Relaxed point defects in AgInS2 (Pna21)

Each is one defect in a periodic cell, named by the atoms that it adds and removes. Nearby atoms may have rearranged, and its site needn't be the most stable one. Unless it was free, the lattice is the bulk crystal's, which may come from another functional.

One interstitial O atom (Ag12In12OS24, charge -2), loosely relaxed in r2SCAN:
49
Lattice="-7.0493 0 6.7441 0 -8.2986 6.7441 7.0493 8.2986 6.7441" pbc="T T T"
S 0.328 1.134 2.638
Ag -0.777 -1.019 3.529
S 2.958 0.919 5.607
S -3.797 1.096 5.724
S -0.447 -5.149 5.904
S -0.533 3.228 5.922
S 2.906 5.158 5.964
S -0.705 -1.011 6.066
Ag 4.25 2.893 6.608
Ag 0.677 1.068 6.725
In 0.503 -3.022 6.786
In -3.14 -1.065 6.924
O -5.049 -0.783 7.865
S 3.945 -1.05 9.211
S 4.199 3.02 9.231
S 3.937 7.248 9.16
S -2.952 -5.133 9.283
S 0.578 -3.127 9.28
S 0.666 1.175 9.311
S 0.441 5.117 9.257
S -6.571 -3.095 9.422
S -2.551 -1.18 9.422
S -2.981 2.773 9.372
In -4.34 0.495 9.699
In -4.027 -7.231 10.056
Ag 2.998 -3.359 10.125
In 2.995 1.048 10.123
Ag 2.864 5.061 10.071
In -0.632 -5.083 10.195
Ag -4.126 -3.017 10.219
In -0.662 3.083 10.246
In 6.512 3.1 10.163
Ag -0.241 -0.94 10.376
S 2.963 0.993 12.595
S 2.977 5.16 12.602
S -0.433 3.517 12.658
S -4.164 -3.053 12.776
S -0.553 -0.932 12.89
In 4.067 -1.071 13.429
Ag -6.236 -7.23 13.49
In 0.568 -3.049 13.539
In -3 -0.968 13.453
Ag 0.537 1.385 13.516
Ag 4.186 3.092 13.481
Ag -2.911 -5.102 13.645
In 0.875 5.827 13.785
S 0.63 1.083 16.067
Ag -0.672 -1.035 16.8
S -0.685 -0.922 19.342

One interstitial O atom (Ag12In12OS24), loosely relaxed in r2SCAN:
49
Lattice="-7.0493 0 6.7441 0 -8.2986 6.7441 7.0493 8.2986 6.7441" pbc="T T T"
S 0.675 1.068 2.57
Ag -0.667 -0.999 3.291
S -0.599 -0.989 5.838
S -0.409 -5.019 5.921
S -4.027 0.959 5.879
S 3.093 1.01 5.866
S -0.494 3.097 5.972
S 2.946 5.18 5.985
In 0.74 -2.923 6.642
In -2.902 -1.058 6.762
Ag 0.712 0.973 6.782
Ag 4.213 3.099 6.845
S 0.655 -2.73 9.12
S -2.934 -1.023 9.243
S 3.931 -1.042 9.214
S 0.487 5.249 9.219
S 3.982 7.212 9.228
S -3.044 -5.429 9.348
O -0.617 -3.711 9.27
S -6.487 -3.108 9.252
S 0.711 1.257 9.305
S -2.892 3.069 9.347
S 4.191 3.118 9.379
Ag -4.046 -3.203 10.049
In -4.229 -7.414 10.149
In -4.022 1.006 10.134
In 3.034 1.069 10.14
In -0.542 3.204 10.143
Ag 2.846 -3.229 10.205
Ag -0.572 -0.718 10.153
In 6.539 3.162 10.189
Ag 2.839 5.129 10.205
In -0.77 -5.507 10.3
S -3.971 -3.054 12.596
S 3.076 1.017 12.615
S -0.466 3.175 12.619
S -0.519 -1.02 12.688
S 2.952 5.202 12.746
S -0.596 7.26 12.733
Ag -6.434 -7.198 13.503
In 0.579 -3.097 13.474
In 4.086 -1.055 13.493
In -2.863 -1.027 13.483
In 0.592 5.222 13.518
Ag -2.943 -5.207 13.551
Ag 0.694 1.089 13.566
Ag 4.252 3.12 13.566
S 0.487 1.043 16.106
Ag -0.769 -1.051 16.938

One interstitial O atom (Ag12In12OS24, charge +2), loosely relaxed in r2SCAN:
49
Lattice="-7.0493 0 6.7441 0 -8.2986 6.7441 7.0493 8.2986 6.7441" pbc="T T T"
S 0.641 1.009 2.571
Ag -0.705 -1.042 3.316
S -0.453 -5.005 5.924
S -0.615 -0.926 5.855
S -4.049 0.986 5.887
S 3.079 1.021 5.877
S -0.512 3.104 6.017
S 2.955 5.204 5.952
In 0.711 -2.891 6.513
In -2.942 -1.037 6.757
Ag 0.718 1.023 6.827
Ag 4.198 3.141 6.808
S 0.76 -2.739 9.086
O -0.347 -3.839 9.208
S -6.51 -3.111 9.242
S 3.995 -1.012 9.211
S 0.506 5.184 9.246
S 3.951 7.233 9.236
S -2.917 -1.026 9.251
S 0.669 1.127 9.341
S -2.958 3.073 9.325
S 4.147 3.12 9.342
S -3.009 -5.38 9.374
Ag -4.091 -3.194 10.038
In -4.066 0.981 10.147
In -0.585 3.143 10.132
In -4.24 -7.376 10.156
Ag 2.973 -3.145 10.174
Ag -0.544 -0.893 10.186
In 3.031 1.077 10.16
In 6.496 3.16 10.181
Ag 2.856 5.129 10.226
In -0.769 -5.572 10.365
S -3.972 -3.045 12.585
S 3.073 1.043 12.632
S -0.497 3.163 12.608
S -0.492 -1.016 12.712
S 2.937 5.206 12.747
S -0.592 7.282 12.721
Ag -6.452 -7.163 13.507
Ag -2.973 -5.173 13.532
In 0.6 -3.101 13.508
In -2.855 -1.011 13.465
In 4.095 -1.03 13.507
In 0.563 5.23 13.501
Ag 0.707 1.139 13.565
Ag 4.21 3.158 13.588
S 0.475 1.054 16.098
Ag -0.705 -1.082 16.933

One interstitial O atom (Ag12In12OS24, charge -1, atomic moments summing to 0.8 μB), loosely relaxed in r2SCAN:
49
Lattice="-7.0493 0 6.7441 0 -8.2986 6.7441 7.0493 8.2986 6.7441" pbc="T T T"
S 0.361 1.136 2.645
Ag -0.763 -1.011 3.523
S 2.967 0.951 5.656
S -3.844 1.122 5.711
S -0.36 -5.261 5.919
S -0.51 3.206 5.908
S 2.915 5.161 5.987
S -0.688 -1.04 6.057
Ag 4.273 2.909 6.667
In 0.52 -3.067 6.78
Ag 0.673 1.05 6.762
In -3.119 -1.047 6.874
O -5.079 -0.689 7.801
S 3.942 -1.039 9.218
S 3.955 7.253 9.182
S -2.949 -5.143 9.264
S 0.556 -3.122 9.269
S 0.636 1.168 9.328
S 4.194 3.034 9.277
S 0.442 5.138 9.252
S -6.575 -3.094 9.409
S -2.67 -1.173 9.379
S -2.978 2.853 9.362
In -4.278 0.643 9.797
In -4.058 -7.231 10.01
In 2.977 1.049 10.132
Ag 2.853 5.074 10.086
In -0.644 -5.071 10.187
Ag 2.968 -3.297 10.168
Ag -4.149 -3.062 10.223
In -0.647 3.111 10.247
In 6.525 3.075 10.152
Ag -0.334 -0.962 10.306
S 2.968 1.002 12.605
S 2.992 5.163 12.629
S -0.428 3.507 12.667
S -4.156 -3.059 12.772
S -0.579 -0.955 12.832
In 4.059 -1.061 13.447
Ag 4.243 3.085 13.449
In 0.565 -3.047 13.531
In -3.004 -0.974 13.466
Ag 0.515 1.333 13.471
Ag -6.145 -7.318 13.577
Ag -2.863 -5.104 13.619
In 0.841 5.742 13.747
S 0.612 1.064 16.032
Ag -0.682 -1.034 16.813
S -0.674 -0.922 19.358

One interstitial O atom (Ag12In12OS24, charge +1, atomic moments summing to 0.8 μB), loosely relaxed in r2SCAN:
49
Lattice="-7.0493 0 6.7441 0 -8.2986 6.7441 7.0493 8.2986 6.7441" pbc="T T T"
S 0.656 1.017 2.568
Ag -0.705 -1.034 3.307
S -0.434 -5.004 5.914
S -0.626 -0.925 5.854
S -4.046 0.981 5.882
S 3.085 1.023 5.865
S -0.504 3.11 6.008
S 2.942 5.207 5.97
In 0.701 -2.884 6.506
In -2.947 -1.047 6.751
Ag 0.729 1.014 6.822
Ag 4.195 3.135 6.823
S 0.748 -2.744 9.08
O -0.355 -3.846 9.198
S -6.512 -3.116 9.247
S -2.914 -1.034 9.243
S 3.974 -1.002 9.206
S 0.484 5.198 9.244
S 3.952 7.228 9.235
S 0.67 1.158 9.343
S -2.949 3.069 9.333
S -2.998 -5.387 9.374
S 4.161 3.124 9.358
Ag -4.089 -3.191 10.037
In -4.229 -7.38 10.15
In -4.052 0.981 10.14
In -0.582 3.161 10.141
Ag 2.977 -3.139 10.187
Ag -0.547 -0.863 10.181
In 3.025 1.088 10.158
In 6.506 3.154 10.175
Ag 2.846 5.133 10.226
In -0.764 -5.584 10.364
S -3.983 -3.045 12.594
S 3.075 1.036 12.627
S -0.489 3.168 12.611
S -0.509 -1.023 12.71
S -0.598 7.273 12.732
S 2.934 5.201 12.756
Ag -6.452 -7.174 13.502
Ag -2.964 -5.186 13.533
In 0.593 -3.094 13.512
In -2.869 -1.011 13.466
In 4.091 -1.032 13.507
In 0.567 5.223 13.508
Ag 0.7 1.117 13.566
Ag 4.227 3.138 13.585
S 0.49 1.051 16.101
Ag -0.717 -1.065 16.941
